Relaxed structures from a DFT study of Cr on Se's site in free-standing monolayer 2H-MoSe2

They can include metastable forms and reference structures, such as a clean host or a free molecule. Learned potentials proposed many of the starting structures, and made any amorphous part.

A slab (CrMo36Se71, charge +2, net moment 4 μB), relaxed in r2SCAN+rVV10:
108
Lattice="19.822 0 0 -9.911 17.1663 0 0 0 19" pbc="T T F"
Se 0.004 1.909 7.553
Se 3.312 1.92 7.642
Se -1.666 4.759 7.648
Se 1.667 4.769 7.641
Se -8.274 16.204 7.649
Se 6.607 1.918 7.717
Se 9.915 1.916 7.732
Se 13.218 1.915 7.72
Se 16.516 1.924 7.65
Se 4.965 4.773 7.717
Se 8.264 4.77 7.735
Se 11.561 4.773 7.737
Se 14.865 4.772 7.719
Se -3.313 7.623 7.721
Se 0.002 7.631 7.704
Se 3.314 7.623 7.717
Se 6.611 7.631 7.735
Se 9.915 7.631 7.742
Se 13.213 7.627 7.736
Se -4.959 10.488 7.734
Se -1.655 10.486 7.72
Se 1.654 10.49 7.721
Se 4.965 10.489 7.732
Se 8.263 10.486 7.737
Se 11.56 10.488 7.737
Se -6.617 13.346 7.721
Se -3.309 13.349 7.72
Se 3.309 13.347 7.721
Se 6.615 13.349 7.72
Se 9.914 13.348 7.718
Se 0.003 13.353 7.723
Se -4.952 16.213 7.703
Se -1.65 16.214 7.721
Se 1.65 16.218 7.721
Se 4.956 16.213 7.701
Se 8.273 16.202 7.65
Mo 1.602 2.833 9.24
Mo 3.262 0.021 9.318
Mo 16.559 0.022 9.32
Mo 0 0.073 9.255
Mo -1.589 2.824 9.254
Mo -0.002 5.674 9.318
Mo 6.6 0.01 9.371
Mo 9.91 0.005 9.384
Mo 13.227 0.004 9.372
Mo 4.929 2.861 9.362
Mo 8.252 2.859 9.391
Mo 11.575 2.863 9.391
Mo 14.893 2.862 9.366
Mo -3.284 5.697 9.366
Mo 3.29 5.698 9.362
Mo 6.608 5.722 9.391
Mo 9.91 5.724 9.4
Mo 13.221 5.717 9.393
Mo -1.652 8.568 9.372
Mo 1.658 8.57 9.371
Mo 4.951 8.577 9.391
Mo 8.26 8.581 9.4
Mo 11.568 8.585 9.401
Mo 14.867 8.576 9.392
Mo -3.301 11.445 9.385
Mo -0.003 11.44 9.379
Mo 3.307 11.44 9.384
Mo 13.209 11.447 9.392
Mo 6.616 11.451 9.391
Mo 9.911 11.452 9.393
Mo -8.27 14.332 9.366
Mo -4.968 14.312 9.372
Mo -1.657 14.304 9.379
Mo 1.66 14.309 9.379
Mo 4.966 14.314 9.372
Mo 8.273 14.326 9.365
Se 3.195 1.903 10.977
Se 6.576 1.909 11.035
Se 9.914 1.908 11.047
Se 13.246 1.905 11.036
Se 16.625 1.904 10.98
Se -1.591 4.672 10.984
Se 1.595 4.676 10.978
Se 4.939 4.759 11.031
Se 14.89 4.758 11.036
Se -3.289 7.603 11.035
Se 0.003 7.583 11.004
Se 3.291 7.601 11.035
Se -4.951 10.493 11.047
Se -1.649 10.476 11.038
Se 1.649 10.479 11.035
Se 4.957 10.492 11.047
Se -6.622 13.376 11.035
Se -3.315 13.36 11.038
Se 0.003 13.353 11.035
Se 3.315 13.356 11.036
Se 6.621 13.378 11.035
Se 9.913 13.376 11.036
Se -4.994 16.238 11.005
Se -1.663 16.215 11.035
Se 1.662 16.218 11.036
Se 4.997 16.237 11.008
Se -8.312 16.312 10.984
Se 8.31 16.305 10.98
Se 8.254 4.763 11.055
Se 11.569 4.766 11.055
Se 6.6 7.627 11.055
Se 9.914 7.631 11.061
Se 13.222 7.623 11.057
Se 8.261 10.496 11.055
Se 11.562 10.499 11.057
Cr 0.045 1.935 11.447

A slab (CrMo36Se71, charge +2, net moment 2 μB), relaxed in r2SCAN+rVV10:
108
Lattice="19.822 0 0 -9.911 17.1663 0 0 0 19" pbc="T T F"
Se 0.002 1.915 7.702
Se 3.359 1.882 7.71
Se 16.464 1.883 7.711
Se 6.626 1.91 7.808
Se 9.913 1.905 7.82
Se 13.197 1.909 7.809
Se -1.653 4.803 7.773
Se 1.655 4.804 7.771
Se 4.966 4.778 7.807
Se 8.264 4.777 7.825
Se 11.561 4.778 7.827
Se 14.86 4.777 7.808
Se -3.314 7.631 7.835
Se 0.002 7.648 7.821
Se 3.315 7.631 7.832
Se 6.616 7.642 7.84
Se 9.913 7.638 7.841
Se 13.208 7.64 7.841
Se -4.963 10.49 7.843
Se -1.658 10.485 7.84
Se 1.659 10.487 7.84
Se 4.966 10.491 7.842
Se 8.262 10.499 7.847
Se 11.561 10.5 7.847
Se -3.303 13.341 7.831
Se 0.002 13.338 7.83
Se 3.304 13.34 7.831
Se -6.621 13.353 7.831
Se 6.623 13.354 7.831
Se 9.913 13.355 7.837
Se -8.281 16.215 7.777
Se -4.946 16.192 7.804
Se -1.648 16.203 7.816
Se 1.649 16.204 7.816
Se 4.948 16.192 7.803
Se 8.282 16.213 7.778
Mo 1.708 2.812 9.33
Mo 18.119 2.807 9.331
Mo 3.289 0.019 9.426
Mo 16.533 0.019 9.426
Mo 0 0.081 9.402
Mo 4.944 2.855 9.446
Mo 14.877 2.856 9.448
Mo 6.607 0.001 9.465
Mo 8.264 2.864 9.479
Mo 11.56 2.865 9.479
Mo 0.001 5.725 9.452
Mo 3.308 5.703 9.469
Mo 6.609 5.721 9.486
Mo 9.911 5.724 9.493
Mo 13.219 5.719 9.487
Mo 16.516 5.702 9.471
Mo -1.65 8.569 9.494
Mo 1.654 8.57 9.493
Mo 4.957 8.581 9.501
Mo 8.266 8.59 9.505
Mo 11.559 8.59 9.505
Mo 14.864 8.581 9.502
Mo -3.31 11.441 9.499
Mo -0.001 11.435 9.496
Mo 3.313 11.44 9.499
Mo -6.608 11.456 9.504
Mo 6.612 11.457 9.504
Mo 9.911 11.455 9.506
Mo -8.268 14.339 9.483
Mo -4.963 14.301 9.481
Mo -1.648 14.302 9.485
Mo 1.651 14.304 9.485
Mo 4.962 14.301 9.481
Mo 8.271 14.336 9.484
Mo 0 17.16 9.478
Mo 3.307 17.165 9.466
Se 3.257 1.892 11.091
Se 6.592 1.909 11.121
Se 9.912 1.902 11.138
Se 13.23 1.907 11.122
Se 16.566 1.892 11.09
Se -1.614 4.681 11.099
Se 1.619 4.682 11.099
Se 4.955 4.746 11.127
Se 14.87 4.745 11.13
Se 8.257 4.764 11.147
Se 11.566 4.765 11.147
Se -3.301 7.602 11.147
Se 0.002 7.608 11.142
Se 3.303 7.601 11.147
Se 0.002 13.349 11.149
Se -3.306 13.359 11.147
Se 3.308 13.357 11.147
Se -4.977 16.227 11.11
Se -1.66 16.217 11.137
Se 1.66 16.218 11.137
Se 4.98 16.226 11.111
Se -8.294 16.316 11.098
Se 8.295 16.314 11.097
Se 6.61 7.625 11.156
Se 9.912 7.627 11.163
Se 13.213 7.624 11.158
Se -4.958 10.491 11.163
Se -1.655 10.481 11.155
Se 1.657 10.481 11.154
Se 4.962 10.491 11.162
Se 8.259 10.501 11.166
Se 11.564 10.502 11.166
Se -6.62 13.381 11.151
Se 6.621 13.382 11.151
Se 9.913 13.382 11.152
Cr -0.002 2.418 11.298

A slab (CrMo36Se71, charge +1, net moment 5 μB), relaxed in r2SCAN+rVV10:
108
Lattice="19.822 0 0 -9.911 17.1663 0 0 0 19" pbc="T T F"
Se 0.001 1.907 7.568
Se 3.31 1.922 7.662
Se 6.608 1.917 7.738
Se 13.216 1.917 7.737
Se 16.513 1.922 7.661
Se -1.667 4.767 7.661
Se 1.667 4.766 7.663
Se 4.962 4.771 7.736
Se 14.861 4.772 7.736
Se -3.312 7.625 7.737
Se 0 7.633 7.72
Se 3.312 7.624 7.738
Se -1.656 10.489 7.739
Se 1.656 10.489 7.739
Se -6.616 13.347 7.738
Se -3.307 13.349 7.74
Se 3.307 13.348 7.739
Se 6.616 13.347 7.737
Se 9.912 13.344 7.736
Se 0 13.352 7.741
Se -8.267 16.199 7.662
Se -4.952 16.211 7.72
Se -1.65 16.217 7.739
Se 1.651 16.217 7.739
Se 4.953 16.211 7.719
Se 8.269 16.2 7.661
Se 9.912 1.915 7.751
Se 8.262 4.772 7.755
Se 11.561 4.772 7.755
Se 6.612 7.629 7.755
Se 9.911 7.629 7.761
Se 13.211 7.629 7.755
Se -4.961 10.487 7.751
Se 4.962 10.486 7.751
Se 8.262 10.486 7.755
Se 11.561 10.487 7.755
Mo 3.265 0.023 9.334
Mo 16.558 0.022 9.332
Mo 0.001 0.064 9.26
Mo -1.595 2.829 9.261
Mo 1.597 2.828 9.261
Mo 0 5.677 9.333
Mo 6.597 0.007 9.389
Mo 9.912 0.003 9.401
Mo 13.226 0.008 9.388
Mo 4.928 2.86 9.38
Mo 8.252 2.863 9.409
Mo 11.571 2.863 9.408
Mo 14.895 2.859 9.379
Mo -3.288 5.699 9.379
Mo 3.289 5.698 9.38
Mo 6.603 5.719 9.409
Mo 9.911 5.721 9.418
Mo 13.219 5.72 9.409
Mo -1.653 8.57 9.388
Mo 1.653 8.57 9.388
Mo 4.954 8.575 9.408
Mo 8.259 8.583 9.418
Mo 11.563 8.583 9.418
Mo 14.869 8.575 9.408
Mo -3.306 11.443 9.401
Mo 0 11.439 9.396
Mo 3.307 11.443 9.401
Mo 6.613 11.449 9.408
Mo 9.911 11.449 9.409
Mo 13.21 11.45 9.409
Mo -8.272 14.33 9.38
Mo -4.967 14.311 9.389
Mo -1.656 14.308 9.396
Mo 1.657 14.308 9.396
Mo 4.968 14.311 9.388
Mo 8.273 14.329 9.379
Se 3.195 1.904 10.994
Se 6.577 1.908 11.05
Se 13.247 1.908 11.049
Se 16.629 1.903 10.993
Se -1.594 4.676 10.993
Se 1.594 4.675 10.993
Se 4.936 4.757 11.049
Se 14.887 4.757 11.048
Se -3.288 7.602 11.049
Se 0 7.582 11.02
Se 3.289 7.602 11.049
Se -6.623 13.378 11.05
Se 6.624 13.378 11.049
Se 9.911 13.374 11.049
Se -4.996 16.236 11.021
Se 4.997 16.236 11.019
Se -8.311 16.31 10.994
Se 8.311 16.308 10.992
Se 9.912 1.906 11.063
Se 8.253 4.765 11.072
Se 11.57 4.765 11.071
Se 6.601 7.625 11.071
Se 9.911 7.629 11.077
Se 13.221 7.626 11.071
Se -4.954 10.491 11.063
Se -1.65 10.478 11.052
Se 1.651 10.478 11.051
Se 4.955 10.491 11.062
Se 8.259 10.498 11.071
Se 11.563 10.498 11.071
Se -3.313 13.359 11.052
Se 0.001 13.351 11.051
Se 3.314 13.359 11.051
Se -1.662 16.217 11.052
Se 1.664 16.217 11.051
Cr 0.004 1.901 11.432

A slab (CrMo36Se71, charge +1, net moment 3 μB), relaxed in r2SCAN+rVV10:
108
Lattice="19.822 0 0 -9.911 17.1663 0 0 0 19" pbc="T T F"
Se 0.001 1.916 7.711
Se 3.363 1.879 7.723
Se 16.461 1.881 7.724
Se 6.626 1.907 7.822
Se 9.911 1.907 7.834
Se 13.197 1.907 7.822
Se -1.655 4.802 7.782
Se 1.654 4.804 7.781
Se 4.966 4.78 7.821
Se 8.266 4.777 7.84
Se 11.557 4.777 7.84
Se 14.856 4.78 7.822
Se -3.317 7.631 7.848
Se 0 7.648 7.837
Se 3.317 7.631 7.848
Se -3.305 13.339 7.846
Se 0 13.339 7.846
Se 3.306 13.339 7.845
Se -6.62 13.352 7.848
Se 6.62 13.352 7.847
Se -8.284 16.212 7.793
Se -4.945 16.193 7.817
Se -1.646 16.202 7.831
Se 1.647 16.202 7.831
Se 4.946 16.193 7.817
Se 8.284 16.212 7.793
Se 6.614 7.641 7.854
Se 9.911 7.641 7.856
Se 13.208 7.641 7.854
Se -4.965 10.493 7.859
Se -1.657 10.485 7.854
Se 1.657 10.485 7.854
Se 4.965 10.493 7.858
Se 8.264 10.498 7.862
Se 11.559 10.498 7.862
Se 9.911 13.356 7.852
Mo 1.707 2.811 9.337
Mo 18.117 2.809 9.339
Mo 3.289 0.015 9.437
Mo 16.534 0.016 9.437
Mo 0 0.087 9.415
Mo 6.607 -0.001 9.478
Mo 13.215 -0.001 9.478
Mo 4.947 2.858 9.458
Mo 8.261 2.862 9.491
Mo 11.562 2.863 9.491
Mo 14.876 2.858 9.458
Mo 0 5.721 9.464
Mo 3.305 5.7 9.481
Mo 6.609 5.721 9.498
Mo 9.911 5.727 9.505
Mo 13.213 5.721 9.498
Mo 16.517 5.701 9.481
Mo -1.655 8.569 9.507
Mo 1.655 8.568 9.506
Mo 4.959 8.583 9.514
Mo 8.262 8.589 9.518
Mo 11.56 8.589 9.518
Mo 14.863 8.583 9.514
Mo -3.308 11.439 9.513
Mo 0 11.435 9.51
Mo 3.308 11.439 9.512
Mo -6.614 11.454 9.518
Mo 6.614 11.454 9.517
Mo 9.911 11.457 9.52
Mo -8.269 14.336 9.497
Mo -4.961 14.305 9.495
Mo -1.653 14.301 9.499
Mo 1.654 14.301 9.499
Mo 4.962 14.305 9.494
Mo 8.27 14.335 9.497
Mo 0 17.164 9.491
Se 3.259 1.892 11.096
Se 6.591 1.907 11.132
Se 9.911 1.905 11.149
Se 13.232 1.907 11.132
Se 16.564 1.892 11.098
Se -1.617 4.677 11.11
Se 1.616 4.678 11.11
Se 4.955 4.748 11.137
Se 14.868 4.748 11.138
Se -4.978 16.229 11.122
Se -1.657 16.216 11.147
Se 1.658 16.216 11.147
Se 4.978 16.229 11.122
Se -8.296 16.314 11.109
Se 8.296 16.313 11.109
Se 8.259 4.763 11.157
Se 11.564 4.763 11.157
Se -3.304 7.6 11.158
Se 0 7.607 11.152
Se 3.304 7.6 11.157
Se 6.609 7.623 11.169
Se 9.911 7.629 11.174
Se 13.214 7.623 11.169
Se -4.96 10.493 11.174
Se -1.654 10.479 11.167
Se 1.654 10.479 11.167
Se 4.96 10.493 11.173
Se 8.261 10.5 11.178
Se 11.561 10.5 11.178
Se -6.619 13.38 11.162
Se -3.309 13.357 11.16
Se 0 13.351 11.159
Se 3.31 13.357 11.159
Se 6.619 13.38 11.161
Se 9.911 13.383 11.165
Cr 0.006 2.427 11.289

A slab (CrMo36Se71, net moment 4 μB), relaxed in r2SCAN+rVV10:
108
Lattice="19.822 0 0 -9.911 17.1663 0 0 0 19" pbc="T T F"
Se 0.001 1.92 7.654
Se 3.352 1.891 7.7
Se 16.474 1.892 7.705
Se -1.662 4.788 7.729
Se 1.662 4.794 7.725
Se 6.624 1.907 7.796
Se 9.912 1.908 7.815
Se 13.201 1.908 7.798
Se 4.965 4.776 7.798
Se 8.264 4.774 7.821
Se 11.56 4.774 7.822
Se 14.859 4.775 7.8
Se -3.313 7.629 7.815
Se -0.001 7.637 7.798
Se 3.313 7.631 7.814
Se 6.612 7.636 7.83
Se 9.911 7.637 7.838
Se 13.21 7.636 7.832
Se -4.963 10.491 7.835
Se -1.656 10.488 7.822
Se 1.655 10.488 7.822
Se 4.962 10.491 7.833
Se 8.263 10.496 7.838
Se 11.56 10.496 7.839
Se -3.304 13.341 7.818
Se 0 13.343 7.82
Se 3.304 13.342 7.818
Se -6.618 13.353 7.82
Se 6.617 13.352 7.819
Se 9.911 13.355 7.821
Se -8.276 16.214 7.753
Se -4.942 16.197 7.787
Se -1.646 16.205 7.808
Se 1.646 16.205 7.808
Se 4.942 16.196 7.787
Se 8.275 16.212 7.751
Mo 1.671 2.823 9.297
Mo 18.159 2.815 9.306
Mo 3.291 0.018 9.402
Mo 16.532 0.015 9.402
Mo -0.003 0.093 9.362
Mo 4.945 2.851 9.43
Mo 14.878 2.851 9.433
Mo -0.001 5.692 9.409
Mo 3.295 5.702 9.444
Mo 16.528 5.7 9.446
Mo 6.607 0 9.452
Mo 13.216 0 9.453
Mo 8.258 2.86 9.47
Mo 11.566 2.86 9.471
Mo 6.606 5.719 9.475
Mo 9.911 5.723 9.486
Mo 13.217 5.72 9.477
Mo -4.954 8.578 9.488
Mo -1.652 8.571 9.469
Mo 1.652 8.571 9.468
Mo 4.954 8.578 9.486
Mo 8.259 8.588 9.496
Mo 11.563 8.588 9.496
Mo -3.304 11.441 9.484
Mo 0 11.436 9.479
Mo 3.304 11.441 9.483
Mo -6.613 11.455 9.491
Mo 6.612 11.455 9.49
Mo 9.911 11.458 9.493
Mo -8.271 14.338 9.462
Mo -4.96 14.308 9.466
Mo -1.653 14.302 9.472
Mo 1.653 14.302 9.472
Mo 4.96 14.307 9.465
Mo 8.269 14.337 9.461
Mo 0 17.163 9.468
Se 3.23 1.901 11.056
Se 6.584 1.906 11.109
Se 9.912 1.903 11.127
Se 13.239 1.905 11.11
Se 16.595 1.898 11.058
Se -1.602 4.654 11.056
Se 1.602 4.656 11.055
Se 4.939 4.747 11.105
Se 14.884 4.747 11.107
Se 8.254 4.761 11.135
Se 11.568 4.761 11.136
Se -3.29 7.595 11.125
Se 0 7.582 11.1
Se 3.291 7.596 11.123
Se 6.602 7.621 11.144
Se 13.22 7.622 11.145
Se -4.955 10.491 11.144
Se -1.651 10.475 11.134
Se 1.651 10.475 11.134
Se 4.955 10.491 11.143
Se 0 13.35 11.13
Se -6.621 13.386 11.13
Se -3.31 13.357 11.131
Se 3.31 13.357 11.13
Se 6.621 13.385 11.129
Se 9.91 13.39 11.131
Se -4.982 16.233 11.092
Se -1.66 16.216 11.122
Se 1.659 16.215 11.122
Se 4.983 16.232 11.092
Se -8.302 16.327 11.067
Se 8.3 16.322 11.068
Se 9.911 7.628 11.15
Se 8.259 10.502 11.151
Se 11.562 10.502 11.152
Cr 0.024 2.173 11.346

A slab (CrMo36Se71, net moment 6 μB), relaxed in r2SCAN+rVV10:
108
Lattice="19.822 0 0 -9.911 17.1663 0 0 0 19" pbc="T T F"
Se -0.009 1.918 7.563
Se 3.327 1.911 7.643
Se 16.482 1.906 7.632
Se -1.665 4.794 7.638
Se -8.255 16.199 7.649
Se 6.613 1.912 7.725
Se 9.909 1.911 7.741
Se 13.203 1.911 7.722
Se 1.661 4.768 7.662
Se 4.96 4.772 7.728
Se 8.259 4.772 7.747
Se 11.556 4.772 7.743
Se 14.855 4.775 7.716
Se -3.312 7.635 7.723
Se 0.003 7.638 7.712
Se 3.31 7.624 7.735
Se 13.208 7.634 7.744
Se -4.961 10.491 7.743
Se -1.652 10.492 7.733
Se 1.657 10.49 7.737
Se 11.559 10.492 7.749
Se -6.612 13.348 7.729
Se -3.301 13.346 7.73
Se 0.003 13.349 7.736
Se 3.306 13.346 7.737
Se 9.91 13.35 7.731
Se 6.616 13.35 7.736
Se -4.941 16.205 7.706
Se -1.646 16.212 7.73
Se 1.649 16.211 7.732
Se 4.947 16.205 7.711
Se 8.264 16.207 7.662
Se 6.609 7.631 7.753
Se 9.908 7.633 7.756
Se 4.961 10.488 7.752
Se 8.26 10.491 7.754
Mo 0.029 0.067 9.249
Mo 1.628 2.797 9.244
Mo 18.171 2.844 9.216
Mo 3.284 0.015 9.323
Mo 16.54 0.019 9.325
Mo -0.002 5.692 9.327
Mo 6.605 0.003 9.376
Mo 9.912 0 9.392
Mo 13.22 0.005 9.378
Mo 4.935 2.853 9.365
Mo 8.253 2.86 9.398
Mo 11.566 2.861 9.395
Mo 14.881 2.857 9.354
Mo -3.294 5.708 9.355
Mo 3.29 5.697 9.371
Mo 6.602 5.717 9.402
Mo 9.909 5.722 9.408
Mo 13.215 5.721 9.393
Mo -4.954 8.58 9.396
Mo -1.652 8.574 9.379
Mo 1.651 8.573 9.385
Mo 4.951 8.575 9.406
Mo 8.257 8.585 9.414
Mo 11.562 8.586 9.409
Mo -3.303 11.444 9.393
Mo 0.001 11.44 9.392
Mo 3.305 11.443 9.4
Mo -6.611 11.452 9.4
Mo 6.612 11.453 9.407
Mo 9.912 11.454 9.404
Mo -8.265 14.332 9.369
Mo -4.959 14.308 9.378
Mo -1.652 14.305 9.389
Mo 1.656 14.306 9.392
Mo 4.962 14.311 9.384
Mo 8.273 14.334 9.375
Se 3.211 1.888 10.997
Se 6.579 1.904 11.037
Se 13.244 1.909 11.034
Se 16.613 1.911 10.978
Se -1.61 4.673 10.969
Se 1.592 4.656 10.972
Se 4.932 4.749 11.037
Se 14.888 4.755 11.024
Se -3.29 7.601 11.035
Se -0.002 7.586 11.015
Se 3.285 7.597 11.044
Se -1.651 10.477 11.045
Se 1.649 10.478 11.049
Se -6.619 13.381 11.039
Se -3.31 13.357 11.043
Se 0 13.351 11.047
Se 3.312 13.359 11.049
Se 6.624 13.385 11.045
Se 9.915 13.385 11.04
Se -4.984 16.23 11.009
Se -1.66 16.215 11.043
Se 1.663 16.218 11.044
Se 4.99 16.236 11.013
Se -8.293 16.313 10.993
Se 8.318 16.326 10.977
Se 9.911 1.905 11.051
Se 8.252 4.762 11.061
Se 11.57 4.764 11.057
Se 6.6 7.623 11.065
Se 9.912 7.63 11.068
Se 13.222 7.625 11.057
Se -4.953 10.492 11.053
Se 4.954 10.491 11.06
Se 8.261 10.501 11.066
Se 11.565 10.501 11.063
Cr 0.096 1.82 11.437

A slab (CrMo36Se71, charge +1, net moment 5 μB), relaxed in HSE06:
108
Lattice="19.6876 0 0 -9.8438 17.05 0 0 0 19" pbc="T T F"
Se 0 1.895 7.548
Se 3.282 1.913 7.628
Se 16.407 1.913 7.63
Se -1.657 4.727 7.63
Se 1.656 4.728 7.629
Se -8.218 16.094 7.629
Se 8.218 16.094 7.629
Se 6.561 1.905 7.694
Se 9.844 1.902 7.706
Se 13.127 1.905 7.694
Se 4.928 4.74 7.693
Se 8.206 4.74 7.709
Se 11.483 4.74 7.71
Se 14.76 4.74 7.694
Se -3.29 7.572 7.694
Se 0 7.579 7.677
Se 3.29 7.572 7.693
Se 6.567 7.578 7.709
Se 9.844 7.578 7.715
Se 13.121 7.578 7.71
Se -4.928 10.416 7.706
Se -1.645 10.418 7.694
Se 1.645 10.418 7.693
Se 4.928 10.416 7.705
Se 8.206 10.416 7.709
Se 11.482 10.416 7.709
Se -6.572 13.257 7.694
Se -3.285 13.259 7.694
Se 0 13.262 7.695
Se 3.285 13.259 7.693
Se 6.572 13.257 7.693
Se 9.844 13.255 7.693
Se -4.921 16.103 7.677
Se -1.64 16.108 7.694
Se 1.64 16.108 7.694
Se 4.921 16.103 7.677
Mo 0 0.063 9.229
Mo -1.585 2.81 9.231
Mo 1.587 2.811 9.228
Mo 3.244 0.022 9.288
Mo 6.552 0.008 9.337
Mo 9.844 0.003 9.348
Mo 13.135 0.008 9.337
Mo 16.444 0.022 9.289
Mo 4.897 2.843 9.332
Mo 14.792 2.842 9.333
Mo 0 5.641 9.289
Mo -3.269 5.661 9.333
Mo 3.269 5.661 9.332
Mo -1.642 8.513 9.337
Mo 1.642 8.513 9.337
Mo -3.284 11.366 9.348
Mo 0 11.362 9.343
Mo 3.284 11.366 9.348
Mo -8.217 14.231 9.332
Mo -4.934 14.214 9.337
Mo -1.645 14.211 9.343
Mo 1.645 14.211 9.343
Mo 4.933 14.214 9.337
Mo 8.216 14.23 9.332
Mo 8.196 2.844 9.356
Mo 11.492 2.844 9.356
Mo 6.559 5.682 9.357
Mo 9.844 5.683 9.365
Mo 13.129 5.682 9.358
Mo 4.92 8.518 9.355
Mo 8.203 8.525 9.364
Mo 11.485 8.525 9.365
Mo 14.768 8.518 9.356
Mo 6.568 11.372 9.355
Mo 9.844 11.371 9.357
Mo 13.12 11.372 9.356
Se 3.184 1.889 10.943
Se 16.504 1.888 10.944
Se -1.587 4.656 10.944
Se 1.587 4.656 10.943
Se -8.247 16.19 10.943
Se 8.246 16.189 10.943
Se 6.536 1.895 10.992
Se 9.844 1.894 11.003
Se 13.152 1.895 10.993
Se 4.906 4.727 10.993
Se 8.198 4.733 11.012
Se 11.49 4.733 11.012
Se 14.782 4.727 10.994
Se 0 7.536 10.964
Se -3.268 7.555 10.993
Se 3.268 7.555 10.992
Se 6.557 7.575 11.011
Se 9.844 7.578 11.016
Se 13.131 7.575 11.012
Se -4.921 10.42 11.003
Se -1.639 10.409 10.992
Se 1.639 10.409 10.992
Se 4.921 10.42 11.002
Se 8.203 10.426 11.011
Se 11.484 10.426 11.012
Se -6.576 13.285 10.992
Se -3.29 13.268 10.992
Se 0 13.261 10.991
Se 3.29 13.268 10.992
Se 6.576 13.285 10.992
Se 9.844 13.28 10.993
Se -4.959 16.125 10.964
Se -1.651 16.107 10.992
Se 1.651 16.107 10.992
Se 4.958 16.124 10.964
Cr 0.015 1.89 11.452

A slab (CrMo36Se71, net moment 4 μB), relaxed in HSE06:
108
Lattice="19.6876 0 0 -9.8438 17.05 0 0 0 19" pbc="T T F"
Se 0.002 1.907 7.625
Se 3.322 1.885 7.665
Se 6.575 1.897 7.749
Se 13.114 1.897 7.749
Se 16.37 1.887 7.668
Se -1.649 4.752 7.691
Se 1.649 4.757 7.687
Se 0 7.585 7.747
Se -8.221 16.104 7.706
Se -4.912 16.092 7.739
Se 4.912 16.092 7.738
Se 8.22 16.103 7.704
Se 9.845 1.897 7.763
Se 4.929 4.742 7.751
Se 8.207 4.741 7.768
Se 11.482 4.741 7.769
Se 14.759 4.742 7.752
Se -3.288 7.576 7.762
Se 3.289 7.577 7.761
Se 6.567 7.583 7.775
Se 9.845 7.584 7.78
Se 13.122 7.583 7.776
Se -4.928 10.42 7.777
Se -1.644 10.418 7.766
Se 1.644 10.418 7.765
Se 4.929 10.42 7.775
Se 8.207 10.424 7.779
Se 11.482 10.424 7.78
Se -6.573 13.263 7.765
Se -3.282 13.254 7.762
Se 0 13.255 7.763
Se 3.282 13.254 7.762
Se 6.573 13.263 7.764
Se 9.844 13.265 7.767
Se -1.636 16.099 7.755
Se 1.636 16.099 7.755
Mo -0.003 0.081 9.312
Mo 1.656 2.804 9.263
Mo 18.036 2.796 9.269
Mo 3.266 0.016 9.353
Mo 6.561 0.002 9.396
Mo 9.844 -0.001 9.408
Mo 13.127 0.002 9.396
Mo 16.422 0.016 9.352
Mo 4.912 2.834 9.382
Mo 8.202 2.841 9.412
Mo 11.487 2.841 9.412
Mo 14.777 2.834 9.383
Mo 0 5.66 9.361
Mo 3.274 5.665 9.39
Mo 6.562 5.682 9.416
Mo 9.844 5.684 9.424
Mo 13.126 5.681 9.417
Mo 16.414 5.664 9.391
Mo -4.92 8.521 9.424
Mo -1.641 8.516 9.408
Mo 1.641 8.516 9.407
Mo 4.921 8.521 9.422
Mo 8.204 8.529 9.43
Mo 11.485 8.529 9.43
Mo -6.567 11.377 9.426
Mo -3.282 11.366 9.419
Mo 0 11.361 9.415
Mo 3.282 11.366 9.418
Mo 6.568 11.377 9.425
Mo 9.844 11.378 9.428
Mo -8.214 14.237 9.403
Mo -4.926 14.211 9.405
Mo -1.642 14.208 9.41
Mo 1.643 14.208 9.41
Mo 4.927 14.211 9.404
Mo 8.214 14.237 9.403
Se 3.213 1.885 11.005
Se 6.543 1.893 11.047
Se 13.146 1.893 11.047
Se 16.474 1.883 11.008
Se -1.596 4.637 10.999
Se 1.598 4.64 10.998
Se 4.908 4.719 11.044
Se 14.781 4.719 11.046
Se 0 7.541 11.038
Se -4.947 16.121 11.029
Se 4.946 16.121 11.028
Se -8.241 16.203 11.009
Se 8.238 16.202 11.01
Se 9.844 1.891 11.061
Se 8.199 4.731 11.068
Se 11.489 4.731 11.069
Se -3.269 7.55 11.057
Se 3.27 7.55 11.056
Se 6.558 7.573 11.073
Se 9.844 7.578 11.078
Se 13.13 7.572 11.074
Se -4.921 10.421 11.071
Se -1.639 10.409 11.064
Se 1.64 10.409 11.063
Se 4.922 10.421 11.07
Se 8.203 10.429 11.078
Se 11.484 10.429 11.079
Se -6.574 13.291 11.061
Se -3.286 13.267 11.061
Se 0 13.261 11.06
Se 3.287 13.267 11.06
Se 6.574 13.29 11.06
Se 9.844 13.292 11.063
Se -1.647 16.106 11.055
Se 1.648 16.106 11.054
Cr 0.016 2.104 11.375
